Relaxed structures from a DFT study of SiMe3Cl adsorbed on Ge(100)-(2×1), with one Cl on each dimer atom

They can include metastable forms and reference structures, such as a clean host or a free molecule. Learned potentials proposed many of the starting structures, and made any amorphous part.

A slab (C3Cl9Ge56H25Si), relaxed in r2SCAN+rVV10 with the first 32 atoms held:
94
Lattice="11.3135 0 0 0 11.3135 0 0 0 32" pbc="T T F"
H 3.676 0.848 5.005
H 9.331 0.846 5
H 4.809 1.98 5.005
H 10.467 1.982 5
H 0.846 3.675 5
H 6.505 3.676 5.005
H 1.982 4.811 5
H 7.637 4.809 5.005
H 3.675 6.503 5
H 9.333 6.505 5.005
H 4.811 7.639 5
H 10.465 7.637 5.005
H 0.848 9.333 5.005
H 6.503 9.331 5
H 1.98 10.465 5.005
H 7.639 10.467 5
Ge 2.828 0 5.937
Ge 8.485 0 5.937
Ge 0 2.828 5.937
Ge 5.657 2.828 5.937
Ge 2.828 5.657 5.937
Ge 8.485 5.657 5.937
Ge 0 8.485 5.937
Ge 5.657 8.485 5.937
Ge 1.414 1.414 7.351
Ge 7.071 1.414 7.351
Ge 4.243 4.243 7.351
Ge 9.899 4.243 7.351
Ge 1.414 7.071 7.351
Ge 7.071 7.071 7.351
Ge 4.243 9.899 7.351
Ge 9.899 9.899 7.351
Ge 11.294 0.019 8.758
Ge 2.809 2.848 8.758
Ge 8.505 2.809 8.757
Ge 0.019 5.638 8.757
Ge 5.637 5.677 8.758
Ge 2.847 8.467 8.757
Ge 8.466 8.505 8.758
Ge 5.676 11.293 8.756
Ge 4.242 1.411 10.091
Ge 7.072 4.243 10.092
Ge 9.901 7.072 10.094
Ge 1.414 9.9 10.095
Ge 9.9 1.415 10.243
Ge 1.412 4.243 10.242
Ge 4.242 7.073 10.242
Ge 7.072 9.902 10.243
Ge 2.827 0.001 11.469
Ge 5.657 2.825 11.461
Ge 8.486 5.657 11.467
Ge 0.002 8.485 11.47
Ge 8.486 0.003 11.699
Ge -0.001 2.829 11.699
Ge 2.826 5.659 11.693
Ge 5.656 8.49 11.695
Ge 1.478 1.354 13.012
Ge 7.009 1.482 13.011
Ge 4.305 4.18 12.994
Ge 9.835 4.307 13.013
Ge 7.134 7.013 13.003
Ge 1.355 7.136 13.014
Ge 9.966 9.84 13.011
Ge 4.18 9.966 13.01
Ge 6.168 5.143 14.247
Ge 5.132 0.531 14.259
Ge 3.351 2.316 14.262
Ge 7.954 3.363 14.264
Ge 10.794 6.179 14.265
Ge 9.011 7.962 14.256
Ge 2.313 9.007 14.271
Ge 0.527 10.791 14.267
Cl 5.649 0.003 16.279
Cl 11.312 0.001 16.287
Cl 2.837 2.842 16.281
Cl 8.457 2.864 16.296
Cl 5.586 5.649 16.253
Cl 11.299 5.672 16.292
Cl 2.843 8.477 16.288
Cl 8.484 8.467 16.283
H 5.778 8.515 17.704
H 7.572 6.042 18.378
C 5.831 8.8 18.756
H 6.68 9.478 18.88
H 4.92 9.35 19.001
C 7.553 6.333 19.429
Cl 4.369 6.081 19.469
H 8.444 6.935 19.627
Si 6.021 7.303 19.841
H 7.616 5.427 20.034
C 5.969 7.753 21.644
H 5.048 8.282 21.891
H 6.811 8.402 21.899
H 6.027 6.863 22.273

A slab (C3Cl9Ge56H25Si), relaxed in r2SCAN+rVV10 with the first 32 atoms held:
94
Lattice="11.3135 0 0 0 11.3135 0 0 0 32" pbc="T T F"
H 3.676 0.848 5.005
H 9.331 0.846 5
H 4.809 1.98 5.005
H 10.467 1.982 5
H 0.846 3.675 5
H 6.505 3.676 5.005
H 1.982 4.811 5
H 7.637 4.809 5.005
H 3.675 6.503 5
H 9.333 6.505 5.005
H 4.811 7.639 5
H 10.465 7.637 5.005
H 0.848 9.333 5.005
H 6.503 9.331 5
H 1.98 10.465 5.005
H 7.639 10.467 5
Ge 2.828 0 5.937
Ge 8.485 0 5.937
Ge 0 2.828 5.937
Ge 5.657 2.828 5.937
Ge 2.828 5.657 5.937
Ge 8.485 5.657 5.937
Ge 0 8.485 5.937
Ge 5.657 8.485 5.937
Ge 1.414 1.414 7.351
Ge 7.071 1.414 7.351
Ge 4.243 4.243 7.351
Ge 9.899 4.243 7.351
Ge 1.414 7.071 7.351
Ge 7.071 7.071 7.351
Ge 4.243 9.899 7.351
Ge 9.899 9.899 7.351
Ge 11.294 0.019 8.758
Ge 2.809 2.847 8.758
Ge 8.504 2.809 8.757
Ge 0.02 5.637 8.756
Ge 5.638 5.676 8.758
Ge 2.847 8.466 8.757
Ge 8.466 8.505 8.758
Ge 5.676 11.295 8.757
Ge 4.243 1.413 10.094
Ge 7.072 4.242 10.092
Ge 9.902 7.072 10.092
Ge 1.415 9.899 10.093
Ge 9.898 1.414 10.242
Ge 1.412 4.242 10.242
Ge 4.242 7.072 10.241
Ge 7.071 9.901 10.242
Ge 5.657 2.828 11.467
Ge 8.489 5.655 11.463
Ge 0 8.487 11.468
Ge 2.83 11.311 11.469
Ge 8.485 0.001 11.699
Ge 11.311 2.828 11.697
Ge 2.825 5.658 11.694
Ge 5.656 8.487 11.694
Ge 1.474 1.348 13.007
Ge 7.008 1.479 13.013
Ge 4.302 4.181 13.003
Ge 9.834 4.304 13.012
Ge 7.136 7.009 12.996
Ge 1.349 7.134 13.009
Ge 9.961 9.835 13.011
Ge 4.179 9.96 13.014
Ge 6.173 5.144 14.249
Ge 5.134 0.523 14.264
Ge 3.351 2.304 14.251
Ge 7.953 3.359 14.264
Ge 10.787 6.181 14.261
Ge 9.001 7.962 14.262
Ge 2.308 9.002 14.269
Ge 0.524 10.787 14.266
Cl 0 0.003 16.284
Cl 5.638 0.026 16.295
Cl 2.837 2.829 16.276
Cl 8.45 2.856 16.297
Cl 0.006 5.666 16.28
Cl 5.672 5.715 16.259
Cl 2.837 8.471 16.285
Cl 8.475 8.48 16.281
H 2.869 5.528 17.708
H 5.292 3.586 18.274
H 1.859 4.595 18.817
C 2.58 5.415 18.754
H 2.076 6.333 19.064
C 4.965 3.533 19.314
H 4.317 2.658 19.417
Cl 5.363 6.685 19.585
Si 4.059 5.073 19.827
H 5.846 3.375 19.938
C 3.592 5.012 21.625
H 2.9 4.186 21.811
H 3.104 5.938 21.936
H 4.471 4.865 22.255

A slab (C3Cl9Ge56H25Si), relaxed in r2SCAN+rVV10 with the first 32 atoms held:
94
Lattice="11.3135 0 0 0 11.3135 0 0 0 32" pbc="T T F"
H 3.676 0.848 5.005
H 9.331 0.846 5
H 4.809 1.98 5.005
H 10.467 1.982 5
H 0.846 3.675 5
H 6.505 3.676 5.005
H 1.982 4.811 5
H 7.637 4.809 5.005
H 3.675 6.503 5
H 9.333 6.505 5.005
H 4.811 7.639 5
H 10.465 7.637 5.005
H 0.848 9.333 5.005
H 6.503 9.331 5
H 1.98 10.465 5.005
H 7.639 10.467 5
Ge 2.828 0 5.937
Ge 8.485 0 5.937
Ge 0 2.828 5.937
Ge 5.657 2.828 5.937
Ge 2.828 5.657 5.937
Ge 8.485 5.657 5.937
Ge 0 8.485 5.937
Ge 5.657 8.485 5.937
Ge 1.414 1.414 7.351
Ge 7.071 1.414 7.351
Ge 4.243 4.243 7.351
Ge 9.899 4.243 7.351
Ge 1.414 7.071 7.351
Ge 7.071 7.071 7.351
Ge 4.243 9.899 7.351
Ge 9.899 9.899 7.351
Ge 11.294 0.019 8.758
Ge 2.809 2.848 8.758
Ge 8.505 2.809 8.757
Ge 0.02 5.637 8.756
Ge 5.637 5.676 8.758
Ge 2.846 8.467 8.757
Ge 8.466 8.505 8.758
Ge 5.676 11.295 8.757
Ge 4.242 1.413 10.094
Ge 7.071 4.242 10.091
Ge 9.903 7.072 10.092
Ge 1.414 9.9 10.095
Ge 9.899 1.414 10.243
Ge 1.412 4.242 10.243
Ge 4.24 7.071 10.241
Ge 7.071 9.902 10.242
Ge 2.828 0 11.471
Ge 5.657 2.827 11.466
Ge 8.488 5.656 11.46
Ge 0 8.487 11.47
Ge 8.485 0.001 11.699
Ge 11.312 2.827 11.699
Ge 2.824 5.658 11.695
Ge 5.654 8.488 11.692
Ge 1.475 1.349 13.014
Ge 7.007 1.478 13.012
Ge 4.301 4.179 13.002
Ge 9.831 4.305 13.009
Ge 7.134 7.008 12.993
Ge 1.348 7.134 13.012
Ge 9.961 9.836 13.012
Ge 4.177 9.959 13.012
Ge 6.172 5.144 14.245
Ge 5.135 0.519 14.265
Ge 3.354 2.304 14.259
Ge 7.952 3.359 14.263
Ge 10.781 6.181 14.258
Ge 8.998 7.963 14.261
Ge 2.308 9.002 14.273
Ge 0.523 10.787 14.268
Cl 5.662 5.732 16.249
Cl 0 0.002 16.288
Cl 5.646 0.007 16.29
Cl 2.857 2.836 16.287
Cl 8.451 2.855 16.295
Cl 11.302 5.662 16.279
Cl 2.844 8.476 16.287
Cl 8.471 8.476 16.28
H 2.756 5.544 17.701
H 5.291 3.921 18.492
C 2.471 5.553 18.754
H 1.841 4.679 18.94
H 1.87 6.448 18.931
Cl 5.109 7.205 19.341
C 5.017 4.017 19.544
H 4.464 3.118 19.829
Si 3.975 5.526 19.845
H 5.936 4.049 20.132
C 3.526 5.691 21.641
H 2.954 6.602 21.821
H 2.917 4.841 21.96
H 4.418 5.723 22.268

A slab (C3Cl9Ge56H25Si), relaxed in r2SCAN+rVV10 with the first 32 atoms held:
94
Lattice="11.3135 0 0 0 11.3135 0 0 0 32" pbc="T T F"
H 3.676 0.848 5.005
H 9.331 0.846 5
H 4.809 1.98 5.005
H 10.467 1.982 5
H 0.846 3.675 5
H 6.505 3.676 5.005
H 1.982 4.811 5
H 7.637 4.809 5.005
H 3.675 6.503 5
H 9.333 6.505 5.005
H 4.811 7.639 5
H 10.465 7.637 5.005
H 0.848 9.333 5.005
H 6.503 9.331 5
H 1.98 10.465 5.005
H 7.639 10.467 5
Ge 2.828 0 5.937
Ge 8.485 0 5.937
Ge 0 2.828 5.937
Ge 5.657 2.828 5.937
Ge 2.828 5.657 5.937
Ge 8.485 5.657 5.937
Ge 0 8.485 5.937
Ge 5.657 8.485 5.937
Ge 1.414 1.414 7.351
Ge 7.071 1.414 7.351
Ge 4.243 4.243 7.351
Ge 9.899 4.243 7.351
Ge 1.414 7.071 7.351
Ge 7.071 7.071 7.351
Ge 4.243 9.899 7.351
Ge 9.899 9.899 7.351
Ge 11.294 0.019 8.758
Ge 2.809 2.848 8.758
Ge 8.505 2.809 8.757
Ge 0.02 5.637 8.757
Ge 5.637 5.676 8.758
Ge 2.848 8.466 8.757
Ge 8.466 8.505 8.758
Ge 5.675 11.295 8.758
Ge 4.241 1.415 10.096
Ge 7.07 4.239 10.093
Ge 9.9 7.071 10.092
Ge 1.415 9.9 10.094
Ge 9.9 1.416 10.243
Ge 1.415 4.243 10.244
Ge 4.241 7.071 10.243
Ge 7.071 9.901 10.242
Ge 2.827 0 11.471
Ge 5.655 2.829 11.471
Ge 8.486 5.654 11.462
Ge 0.002 8.484 11.466
Ge 8.484 0.004 11.696
Ge 0.002 2.829 11.7
Ge 2.828 5.656 11.7
Ge 5.655 8.487 11.694
Ge 1.479 1.354 13.015
Ge 7.008 1.48 13.012
Ge 4.306 4.182 13.014
Ge 9.837 4.309 13.009
Ge 7.134 7.008 12.996
Ge 1.352 7.135 13.013
Ge 9.965 9.84 13.002
Ge 4.183 9.965 13.011
Ge 9.001 7.969 14.247
Ge 5.14 0.52 14.272
Ge 3.356 2.305 14.269
Ge 7.961 3.359 14.259
Ge 6.18 5.144 14.264
Ge 10.785 6.188 14.263
Ge 2.311 9.007 14.266
Ge 0.524 10.788 14.261
Cl 2.826 2.825 16.289
Cl 8.48 2.833 16.28
Cl 5.67 5.672 16.284
Cl 11.289 5.684 16.294
Cl 2.826 8.496 16.29
Cl 8.422 8.483 16.252
Cl 5.662 11.291 16.285
Cl 11.301 11.286 16.288
H 8.585 0.046 17.743
H 10.059 8.801 18.705
C 8.479 0.339 18.789
H 7.588 0.965 18.871
H 9.347 0.947 19.058
Cl 6.71 9.055 19.235
C 9.863 9.078 19.742
Si 8.358 10.159 19.887
H 10.743 9.607 20.119
H 9.748 8.16 20.321
C 8.027 10.63 21.655
H 7.117 11.227 21.737
H 8.855 11.221 22.055
H 7.908 9.746 22.282
